Relaxed point defects in SnSr3Nb8O24 (P1)

Each is one defect in a periodic cell, named by the atoms that it adds and removes. Nearby atoms may have rearranged, and its site needn't be the most stable one. Unless it was free, the lattice is the bulk crystal's, which may come from another functional.

One Nb vacancy (Nb15O48Sn2Sr6, net moment 1 μB), relaxed in r2SCAN:
71
Lattice="7.6893 -5.6349 -0.0029 -7.6897 -5.6355 -0.0059 -15.3182 -11.2123 -11.0487" pbc="T T T"
O -18.832 -15.319 -11.03
O -15.961 -20.894 -10.782
O -15.739 -15.096 -10.84
O -11.277 -14.987 -10.787
Sn -20.492 -16.309 -10.637
Sn -13.128 -18.453 -9.978
O -9.694 -13.045 -9.622
O -13.607 -20.356 -9.52
Nb -8.108 -13.985 -9.45
O -17.116 -12.907 -9.475
O -13.495 -14.033 -9.352
Nb -15.428 -13.891 -9.436
Nb -11.661 -13.749 -9.449
O -12.081 -11.709 -8.957
O -11.97 -17.406 -8.797
O -14.759 -17.961 -8.654
O -15.134 -12 -8.669
O -15.778 -14.945 -7.938
O -11.221 -14.685 -7.891
O -8.242 -14.85 -7.818
O -11.081 -9.185 -7.825
Nb -11.416 -10.807 -7.252
O -9.599 -11.505 -7.25
O -9.68 -16.965 -7.118
Nb -11.509 -16.658 -7.126
Nb -7.554 -16.631 -7.084
Nb -7.565 -11.136 -7.088
O -5.843 -10.439 -6.961
O -13.487 -10.431 -6.937
Sr -9.626 -8.144 -6.054
Sr -9.67 -13.838 -5.921
O -4.154 -12.428 -5.86
O -7.447 -12.513 -5.784
O -11.814 -12.421 -5.807
O -7.473 -6.812 -5.805
O -7.991 -10.055 -5.301
O -11.256 -9.964 -5.335
O -3.671 -9.986 -5.266
O -7.97 -15.62 -5.245
Sr -5.746 -14.244 -5.078
Sr -5.79 -8.608 -5.13
O -9.619 -12.045 -4.087
O -1.986 -11.983 -4.132
Nb -3.745 -5.836 -4.125
Nb -3.771 -11.434 -3.956
Nb -7.665 -5.762 -3.958
Nb -7.686 -11.355 -3.912
O -5.825 -11.067 -3.925
O -5.823 -5.39 -3.917
O -4.277 -13.257 -3.224
O -7.365 -7.611 -3.227
O -4.256 -7.6 -3.203
O 0.382 -7.654 -3.029
O -3.49 -4.699 -2.558
O -0.525 -10.431 -2.385
O -3.501 -10.316 -2.417
O -0.413 -4.724 -2.396
Nb 0.027 -8.75 -1.574
Nb -3.865 -8.513 -1.618
O -1.938 -8.142 -1.557
Nb -3.688 -2.994 -1.646
O -1.951 -2.438 -1.63
O -5.757 -9.092 -1.482
Nb -7.503 -8.484 -1.534
O 1.778 -9.575 -1.191
O 3.358 -7.141 -0.488
Sr -1.8 -5.786 -0.545
O -4.29 -6.917 -0.357
Sr 5.541 -5.816 -0.387
O 0.318 -1.455 -0.31
O 0.413 -7.349 -0.098
